Relaxed structures from a DFT study of SiClI2 adsorbed on Ni/Si-terminated NiSi(111)

They can include metastable forms and reference structures, such as a clean host or a free molecule. Learned potentials proposed many of the starting structures, and made any amorphous part.

A slab (ClI2Ni42Si49), relaxed in rev-vdW-DF2 with the first 51 atoms held:
94
Lattice="12.2077 0 0 -3.6401 9.4845 0 0 0 25" pbc="T T F"
Si 10.925 0.632 6
Si 5.643 3.794 6
Si 0.36 6.955 6
Ni 10.224 2.833 6.214
Ni 4.942 5.995 6.214
Ni -0.341 9.156 6.214
Si 5.426 0.475 6.349
Si 0.144 3.637 6.349
Si 7.069 6.798 6.349
Si 1.746 1.488 6.425
Si 8.671 4.65 6.425
Si 3.389 7.811 6.425
Ni 3.874 2.291 6.56
Ni -1.409 5.453 6.56
Ni 5.516 8.614 6.56
Si 8.455 1.331 6.774
Si 3.172 4.492 6.774
Si -2.11 7.654 6.774
Ni 6.365 2.25 7.511
Ni 1.083 5.412 7.511
Ni 8.008 8.573 7.511
Ni -0.119 1.743 7.78
Ni 6.806 4.905 7.78
Ni 1.523 8.066 7.78
Si 9.998 2.662 8.517
Si 4.716 5.824 8.517
Si -0.567 8.985 8.517
Ni 2.372 1.702 8.731
Ni 9.297 4.863 8.731
Ni 4.015 8.025 8.731
Si 6.102 0.357 8.942
Si 4.499 2.505 8.866
Si 0.82 3.518 8.942
Si -0.783 5.667 8.866
Si 7.745 6.68 8.942
Si 6.142 8.828 8.866
Ni 8.229 1.16 9.077
Ni 2.947 4.321 9.077
Ni -2.336 7.483 9.077
Si 0.603 0.2 9.291
Si 7.528 3.361 9.291
Si 2.246 6.522 9.291
Ni 10.721 1.119 10.028
Ni 5.438 4.28 10.028
Ni 0.156 7.441 10.028
Ni 4.236 0.612 10.296
Ni -1.046 3.773 10.296
Ni 5.879 6.934 10.296
Si 2.147 1.531 11.033
Si 9.072 4.692 11.033
Si 3.789 7.854 11.033
Ni 6.726 0.557 11.23
Ni 8.364 6.882 11.238
Ni 1.426 3.728 11.25
Si 8.862 1.351 11.412
Si 3.577 4.5 11.416
Si -0.111 5.547 11.45
Si -1.699 7.673 11.409
Si 5.173 2.368 11.489
Si 6.798 8.692 11.456
Ni -3.26 9.467 11.546
Ni 7.312 3.164 11.585
Ni 2.027 6.328 11.583
Si -0.308 2.206 11.799
Si 6.606 5.383 11.797
Si 1.325 8.55 11.795
Ni 4.491 6.297 12.535
Ni -0.799 9.463 12.548
Ni 9.765 3.135 12.593
Ni 3.284 2.61 12.848
Ni -1.997 5.801 12.815
Ni 4.926 8.931 12.861
Si 6.546 0.286 13.635
Si 1.279 3.447 13.641
Si 8.202 6.58 13.645
Ni 5.712 2.52 13.724
Ni 0.458 5.673 13.676
Ni 7.375 8.807 13.658
Si 0.929 0.024 13.889
Si 2.591 6.364 13.943
Si 9.472 1.228 13.992
Si 7.84 3.209 13.968
Si 4.21 4.401 14.046
Ni 6.417 5.021 13.991
Si -1.054 7.552 14.035
Ni 1.147 8.181 13.987
Ni -0.53 1.879 14.067
Si 4.184 0.91 14.249
Si -1.131 4.161 14.194
Si 5.837 7.222 14.234
Si -0.404 2.014 16.251
I 10.391 4.326 16.788
I 1.855 2.554 17.209
Cl 10.945 0.675 17.593

A slab (ClI2Ni42Si49), relaxed in rev-vdW-DF2 with the first 51 atoms held:
94
Lattice="12.2077 0 0 -3.6401 9.4845 0 0 0 25" pbc="T T F"
Si 10.925 0.632 6
Si 5.643 3.794 6
Si 0.36 6.955 6
Ni 10.224 2.833 6.214
Ni 4.942 5.995 6.214
Ni -0.341 9.156 6.214
Si 5.426 0.475 6.349
Si 0.144 3.637 6.349
Si 7.069 6.798 6.349
Si 1.746 1.488 6.425
Si 8.671 4.65 6.425
Si 3.389 7.811 6.425
Ni 3.874 2.291 6.56
Ni -1.409 5.453 6.56
Ni 5.516 8.614 6.56
Si 8.455 1.331 6.774
Si 3.172 4.492 6.774
Si -2.11 7.654 6.774
Ni 6.365 2.25 7.511
Ni 1.083 5.412 7.511
Ni 8.008 8.573 7.511
Ni -0.119 1.743 7.78
Ni 6.806 4.905 7.78
Ni 1.523 8.066 7.78
Si 9.998 2.662 8.517
Si 4.716 5.824 8.517
Si -0.567 8.985 8.517
Ni 2.372 1.702 8.731
Ni 9.297 4.863 8.731
Ni 4.015 8.025 8.731
Si 6.102 0.357 8.942
Si 4.499 2.505 8.866
Si 0.82 3.518 8.942
Si -0.783 5.667 8.866
Si 7.745 6.68 8.942
Si 6.142 8.828 8.866
Ni 8.229 1.16 9.077
Ni 2.947 4.321 9.077
Ni -2.336 7.483 9.077
Si 0.603 0.2 9.291
Si 7.528 3.361 9.291
Si 2.246 6.522 9.291
Ni 10.721 1.119 10.028
Ni 5.438 4.28 10.028
Ni 0.156 7.441 10.028
Ni 4.236 0.612 10.296
Ni -1.046 3.773 10.296
Ni 5.879 6.934 10.296
Si 2.147 1.531 11.033
Si 9.072 4.692 11.033
Si 3.789 7.854 11.033
Ni 6.721 0.559 11.239
Ni 1.443 3.718 11.23
Ni 8.351 6.89 11.251
Si 8.866 1.35 11.409
Si 3.58 4.512 11.412
Si -1.706 7.661 11.416
Si 6.814 8.709 11.449
Si 5.155 2.369 11.455
Ni 7.306 3.144 11.547
Si -0.109 5.53 11.489
Ni 0.385 0.005 11.582
Ni 2.029 6.326 11.585
Si -0.317 2.227 11.795
Si 6.617 5.368 11.799
Si 1.324 8.544 11.797
Ni 9.767 3.139 12.548
Ni -0.791 9.458 12.535
Ni 4.482 6.296 12.593
Ni -1.999 5.771 12.849
Ni 4.928 8.961 12.815
Ni 3.284 2.607 12.861
Si 6.56 0.255 13.645
Si 1.264 3.446 13.635
Si 8.204 6.608 13.642
Ni 5.733 2.483 13.657
Ni 0.431 5.681 13.723
Ni 7.384 8.834 13.675
Si 0.949 0.04 13.943
Si 7.855 3.185 13.889
Si 9.512 1.229 14.035
Ni -0.495 1.857 13.987
Si 4.189 4.389 13.991
Si 2.558 6.371 13.968
Si -1.072 7.562 14.047
Ni 1.135 8.181 13.991
Ni 6.395 5.04 14.066
Si 4.195 0.899 14.234
Si -1.098 4.071 14.249
Si 5.795 7.322 14.193
Si 6.514 5.181 16.25
I 5.105 7.488 16.789
I 8.771 5.718 17.216
Cl 5.652 3.837 17.585

A slab (ClI2Ni42Si49), relaxed in rev-vdW-DF2 with the first 51 atoms held:
94
Lattice="12.2077 0 0 -3.6401 9.4845 0 0 0 25" pbc="T T F"
Si 10.925 0.632 6
Si 5.643 3.794 6
Si 0.36 6.955 6
Ni 10.224 2.833 6.214
Ni 4.942 5.995 6.214
Ni -0.341 9.156 6.214
Si 5.426 0.475 6.349
Si 0.144 3.637 6.349
Si 7.069 6.798 6.349
Si 1.746 1.488 6.425
Si 8.671 4.65 6.425
Si 3.389 7.811 6.425
Ni 3.874 2.291 6.56
Ni -1.409 5.453 6.56
Ni 5.516 8.614 6.56
Si 8.455 1.331 6.774
Si 3.172 4.492 6.774
Si -2.11 7.654 6.774
Ni 6.365 2.25 7.511
Ni 1.083 5.412 7.511
Ni 8.008 8.573 7.511
Ni -0.119 1.743 7.78
Ni 6.806 4.905 7.78
Ni 1.523 8.066 7.78
Si 9.998 2.662 8.517
Si 4.716 5.824 8.517
Si -0.567 8.985 8.517
Ni 2.372 1.702 8.731
Ni 9.297 4.863 8.731
Ni 4.015 8.025 8.731
Si 6.102 0.357 8.942
Si 4.499 2.505 8.866
Si 0.82 3.518 8.942
Si -0.783 5.667 8.866
Si 7.745 6.68 8.942
Si 6.142 8.828 8.866
Ni 8.229 1.16 9.077
Ni 2.947 4.321 9.077
Ni -2.336 7.483 9.077
Si 0.603 0.2 9.291
Si 7.528 3.361 9.291
Si 2.246 6.522 9.291
Ni 10.721 1.119 10.028
Ni 5.438 4.28 10.028
Ni 0.156 7.441 10.028
Ni 4.236 0.612 10.296
Ni -1.046 3.773 10.296
Ni 5.879 6.934 10.296
Si 2.147 1.531 11.033
Si 9.072 4.692 11.033
Si 3.789 7.854 11.033
Ni 6.731 0.56 11.208
Ni 1.438 3.722 11.24
Ni 8.349 6.892 11.276
Si 8.864 1.35 11.406
Si 3.578 4.495 11.42
Si -1.71 7.658 11.422
Si 6.813 8.708 11.45
Si 5.176 2.374 11.466
Si -0.126 5.529 11.463
Ni 0.378 0.005 11.58
Ni 7.306 3.161 11.58
Ni 2.018 6.326 11.569
Si -0.318 2.224 11.793
Si 6.619 5.376 11.777
Si 1.34 8.549 11.823
Ni 9.775 3.133 12.534
Ni -0.788 9.449 12.535
Ni 4.481 6.282 12.552
Ni 3.291 2.599 12.844
Ni 4.943 8.935 12.806
Ni -1.988 5.767 12.872
Si 6.623 0.328 13.585
Si 1.271 3.402 13.645
Ni 5.744 2.51 13.704
Ni 0.434 5.626 13.677
Si 8.179 6.556 13.679
Ni 7.37 8.796 13.687
Si 7.886 3.208 13.938
Si 2.571 6.205 13.897
Si -2.704 9.475 13.936
Si 9.509 1.221 14.034
Ni -0.487 1.823 13.977
Si 4.239 4.354 14.047
Ni 6.422 5.007 13.963
Si -1.026 7.548 14.027
Si 4.223 0.898 14.145
Ni 1.222 8.152 14.128
Si -1.096 4.029 14.244
Si 5.773 7.252 14.204
Si 1.945 8.189 16.208
I 4.67 7.502 16.622
I 5.679 0.849 17.524
Cl 1.204 6.777 17.554

A slab (ClI2Ni42Si49), relaxed in rev-vdW-DF2 with the first 51 atoms held:
94
Lattice="12.2077 0 0 -3.6401 9.4845 0 0 0 25" pbc="T T F"
Si 10.925 0.632 6
Si 5.643 3.794 6
Si 0.36 6.955 6
Ni 10.224 2.833 6.214
Ni 4.942 5.995 6.214
Ni -0.341 9.156 6.214
Si 5.426 0.475 6.349
Si 0.144 3.637 6.349
Si 7.069 6.798 6.349
Si 1.746 1.488 6.425
Si 8.671 4.65 6.425
Si 3.389 7.811 6.425
Ni 3.874 2.291 6.56
Ni -1.409 5.453 6.56
Ni 5.516 8.614 6.56
Si 8.455 1.331 6.774
Si 3.172 4.492 6.774
Si -2.11 7.654 6.774
Ni 6.365 2.25 7.511
Ni 1.083 5.412 7.511
Ni 8.008 8.573 7.511
Ni -0.119 1.743 7.78
Ni 6.806 4.905 7.78
Ni 1.523 8.066 7.78
Si 9.998 2.662 8.517
Si 4.716 5.824 8.517
Si -0.567 8.985 8.517
Ni 2.372 1.702 8.731
Ni 9.297 4.863 8.731
Ni 4.015 8.025 8.731
Si 6.102 0.357 8.942
Si 4.499 2.505 8.866
Si 0.82 3.518 8.942
Si -0.783 5.667 8.866
Si 7.745 6.68 8.942
Si 6.142 8.828 8.866
Ni 8.229 1.16 9.077
Ni 2.947 4.321 9.077
Ni -2.336 7.483 9.077
Si 0.603 0.2 9.291
Si 7.528 3.361 9.291
Si 2.246 6.522 9.291
Ni 10.721 1.119 10.028
Ni 5.438 4.28 10.028
Ni 0.156 7.441 10.028
Ni 4.236 0.612 10.296
Ni -1.046 3.773 10.296
Ni 5.879 6.934 10.296
Si 2.147 1.531 11.033
Si 9.072 4.692 11.033
Si 3.789 7.854 11.033
Ni 6.726 0.557 11.231
Ni 8.363 6.883 11.24
Ni 1.426 3.726 11.257
Si 8.861 1.352 11.409
Si 3.577 4.498 11.419
Si -0.111 5.548 11.449
Si -1.7 7.673 11.406
Si 5.171 2.366 11.494
Si 6.798 8.693 11.452
Ni -3.258 9.467 11.544
Ni 7.311 3.164 11.583
Ni 2.026 6.327 11.582
Si -0.311 2.205 11.803
Si 6.606 5.382 11.797
Si 1.327 8.55 11.794
Ni 4.491 6.296 12.536
Ni -0.796 9.462 12.541
Ni 9.763 3.136 12.591
Ni -1.997 5.801 12.813
Ni 3.283 2.609 12.865
Ni 4.929 8.927 12.86
Si 6.551 0.282 13.637
Si 1.267 3.444 13.643
Si 8.203 6.578 13.646
Ni 7.382 8.806 13.647
Ni 5.717 2.517 13.725
Ni 0.457 5.673 13.677
Si 0.933 0.036 13.887
Si 2.591 6.363 13.942
Si 9.469 1.225 13.983
Si 7.843 3.214 13.965
Si 4.216 4.402 14.044
Ni 6.418 5.022 13.993
Si -1.056 7.556 14.031
Ni 1.148 8.176 13.985
Ni -0.531 1.886 14.077
Si 4.192 0.901 14.246
Si -1.134 4.163 14.195
Si 5.84 7.225 14.236
Si -0.588 1.978 16.271
I 10.308 4.343 16.767
Cl 1.185 2.325 17.322
I 10.342 0.341 17.654

A slab (ClI2Ni42Si49), relaxed in rev-vdW-DF2 with the first 51 atoms held:
94
Lattice="12.2077 0 0 -3.6401 9.4845 0 0 0 25" pbc="T T F"
Si 10.925 0.632 6
Si 5.643 3.794 6
Si 0.36 6.955 6
Ni 10.224 2.833 6.214
Ni 4.942 5.995 6.214
Ni -0.341 9.156 6.214
Si 5.426 0.475 6.349
Si 0.144 3.637 6.349
Si 7.069 6.798 6.349
Si 1.746 1.488 6.425
Si 8.671 4.65 6.425
Si 3.389 7.811 6.425
Ni 3.874 2.291 6.56
Ni -1.409 5.453 6.56
Ni 5.516 8.614 6.56
Si 8.455 1.331 6.774
Si 3.172 4.492 6.774
Si -2.11 7.654 6.774
Ni 6.365 2.25 7.511
Ni 1.083 5.412 7.511
Ni 8.008 8.573 7.511
Ni -0.119 1.743 7.78
Ni 6.806 4.905 7.78
Ni 1.523 8.066 7.78
Si 9.998 2.662 8.517
Si 4.716 5.824 8.517
Si -0.567 8.985 8.517
Ni 2.372 1.702 8.731
Ni 9.297 4.863 8.731
Ni 4.015 8.025 8.731
Si 6.102 0.357 8.942
Si 4.499 2.505 8.866
Si 0.82 3.518 8.942
Si -0.783 5.667 8.866
Si 7.745 6.68 8.942
Si 6.142 8.828 8.866
Ni 8.229 1.16 9.077
Ni 2.947 4.321 9.077
Ni -2.336 7.483 9.077
Si 0.603 0.2 9.291
Si 7.528 3.361 9.291
Si 2.246 6.522 9.291
Ni 10.721 1.119 10.028
Ni 5.438 4.28 10.028
Ni 0.156 7.441 10.028
Ni 4.236 0.612 10.296
Ni -1.046 3.773 10.296
Ni 5.879 6.934 10.296
Si 2.147 1.531 11.033
Si 9.072 4.692 11.033
Si 3.789 7.854 11.033
Ni 6.726 0.557 11.23
Ni 8.364 6.882 11.239
Ni 1.426 3.728 11.251
Si 8.862 1.351 11.412
Si 3.577 4.5 11.416
Si -0.111 5.547 11.45
Si -1.699 7.673 11.409
Si 5.173 2.368 11.489
Si 6.798 8.692 11.456
Ni -3.259 9.467 11.547
Ni 7.312 3.164 11.585
Ni 2.027 6.328 11.582
Si -0.308 2.206 11.799
Si 6.606 5.383 11.797
Si 1.325 8.55 11.795
Ni 4.491 6.297 12.535
Ni -0.799 9.463 12.548
Ni 9.765 3.135 12.593
Ni 3.284 2.61 12.849
Ni -1.997 5.8 12.815
Ni 4.926 8.931 12.861
Si 6.546 0.285 13.635
Si 1.279 3.447 13.641
Si 8.202 6.579 13.645
Ni 5.713 2.52 13.724
Ni 0.458 5.674 13.676
Ni 7.375 8.807 13.658
Si 0.929 0.024 13.889
Si 2.592 6.364 13.943
Si 9.472 1.228 13.991
Si 7.84 3.209 13.968
Si 4.21 4.401 14.046
Ni 6.417 5.02 13.991
Si -1.054 7.552 14.035
Ni 1.147 8.181 13.987
Ni -0.53 1.879 14.068
Si 4.184 0.91 14.249
Si -1.131 4.161 14.194
Si 5.837 7.222 14.234
Si -0.403 2.022 16.251
I 10.39 4.331 16.788
I 1.854 2.57 17.21
Cl 10.95 0.683 17.595
